Relaxed surfaces of HfZr3N4 (P-3m1)

Miller indices refer to the conventional cell with roughly a = 3.2 Å, c = 10.8 Å. A slab's termination, or an adsorbate's site, needn't be the most stable one. Unless it was free, the lattice is the bulk crystal's, which may come from another functional.

A (10-10) slab (4 Hf, 16 N and 12 Zr atoms), relaxed in r2SCAN:
32
Lattice="3.204 0 0 0 10.7808 0 0 0 27.0239" pbc="T T F"
Zr 1.602 8.106 7.735
N 0 6.694 8.42
N 0 9.56 8.449
Zr 1.602 5.489 9.408
Hf 1.602 10.693 9.443
N 0 4.147 10.247
N 0 1.216 10.262
Zr 0 8.093 10.334
Zr 1.602 2.709 11.087
N 1.602 6.674 11.203
N 1.602 9.554 11.216
Zr 0 5.369 12.143
Hf 0 0.043 12.151
N 1.602 1.26 13.032
N 1.602 4.076 13.015
Zr 1.602 8.088 13.097
Zr 0 2.693 13.927
N 0 6.705 14.009
N 0 9.521 13.992
Zr 1.602 5.412 14.881
Hf 1.602 10.738 14.873
N 0 1.227 15.808
N 0 4.107 15.821
Zr 0 8.072 15.937
Zr 1.602 2.688 16.69
N 1.602 6.634 16.777
N 1.602 9.565 16.762
Hf 0 0.088 17.581
Zr 0 5.292 17.616
N 1.602 1.22 18.575
N 1.602 4.087 18.604
Zr 0 2.675 19.289

A (10-11) slab (4 Hf, 16 N and 12 Zr atoms), relaxed in r2SCAN with the first 15 atoms held:
32
Lattice="3.204 0 0 1.602 11.1322 0 0 0 26.7275" pbc="T T F"
Zr 3.204 0.764 11.166
Hf 3.204 9.057 11.391
Zr 1.602 6.219 11.615
N 3.204 4.617 12.158
N 1.602 10.022 12.594
Zr 1.602 3.145 12.734
N 3.204 7.401 12.874
N 3.204 1.674 13.31
Zr 1.602 0.072 13.853
Hf 1.602 8.366 14.078
Zr 3.204 5.527 14.302
N 1.602 3.925 14.845
N 3.204 9.33 15.281
Zr 3.204 2.454 15.421
N 1.602 6.709 15.561
N 3.204 8.595 7.825
Hf 1.602 9.555 8.707
Zr 3.204 6.864 9.022
N 1.602 5.29 9.387
N 3.204 10.667 9.947
Zr 3.204 3.906 10.118
N 1.602 8.06 10.188
N 1.602 2.405 10.632
N 1.602 0.982 16.026
Zr 1.602 10.499 16.508
Hf 3.204 7.669 16.825
Zr 1.602 4.746 16.918
N 3.204 3.234 17.585
Zr 1.602 1.713 18.043
N 1.602 8.662 17.977
N 3.204 0.29 18.711
Zr 3.204 9.882 19.019

A (01-11) slab (4 Hf, 16 N and 12 Zr atoms), relaxed in r2SCAN with the first 13 atoms held:
32
Lattice="3.204 0 0 -1.602 11.1322 0 0 0 26.7403" pbc="T T F"
Zr 0 6.604 11.402
Zr 1.602 9.446 11.626
N 0 11.09 12.158
N 1.602 5.593 12.617
Hf 0 1.383 12.746
N 0 8.305 12.874
N 1.602 2.809 13.334
Zr 0 4.452 13.866
Zr 1.602 7.295 14.089
Zr 0 10.138 14.313
N 0 0.649 14.845
N 0 6.285 15.304
Hf 1.602 2.075 15.433
N 0 7.107 7.8
Zr 1.602 6.109 8.674
Zr 0 8.796 9.031
N 1.602 10.421 9.408
N 0 4.945 9.914
Hf 1.602 0.615 10.15
N 1.602 7.646 10.166
N 0 2.083 10.629
Zr 1.602 3.759 11.08
N 1.602 9.009 15.56
N 0 3.501 16.039
Zr 1.602 5.154 16.52
Zr 0 7.98 16.861
Zr 1.602 10.909 16.906
N 1.602 1.341 17.567
Hf 0 2.811 18.03
N 1.602 6.941 18.034
N 1.602 4.165 18.717
Zr 0 5.749 19.039

A (10-12) slab (5 Hf, 20 N and 15 Zr atoms), relaxed in r2SCAN:
40
Lattice="3.204 0 0 0 12.1253 0 0 0 27.6427" pbc="T T F"
N 0 7.359 7.741
N 1.602 3.862 8.602
Zr 0 5.482 8.596
Hf 1.602 8.239 8.709
Zr 0 2.301 8.968
N 1.602 0.724 9.053
Zr 0 11.188 9.363
N 1.602 6.384 9.968
N 0 9.016 10.268
Zr 1.602 4.235 10.984
N 0 2.544 11.097
Zr 1.602 0.947 11.346
Hf 0 7.113 11.337
N 0 11.534 11.592
Zr 1.602 9.858 11.738
N 0 5.094 12.448
N 1.602 7.729 12.756
Zr 0 2.941 13.408
N 1.602 1.275 13.582
Hf 1.602 5.776 13.821
Zr 0 11.838 13.821
N 1.602 10.276 14.06
Zr 0 8.611 14.235
N 1.602 3.822 14.887
N 0 6.458 15.195
Zr 1.602 1.694 15.905
N 0 0.018 16.051
Hf 0 4.438 16.305
Zr 1.602 10.604 16.297
N 0 9.007 16.546
Zr 1.602 7.317 16.659
N 0 2.536 17.374
N 1.602 5.168 17.675
Zr 0 0.363 18.28
N 1.602 10.827 18.59
Zr 0 9.251 18.674
Hf 1.602 3.312 18.934
Zr 0 6.069 19.047
N 1.602 7.689 19.04
N 0 4.193 19.902
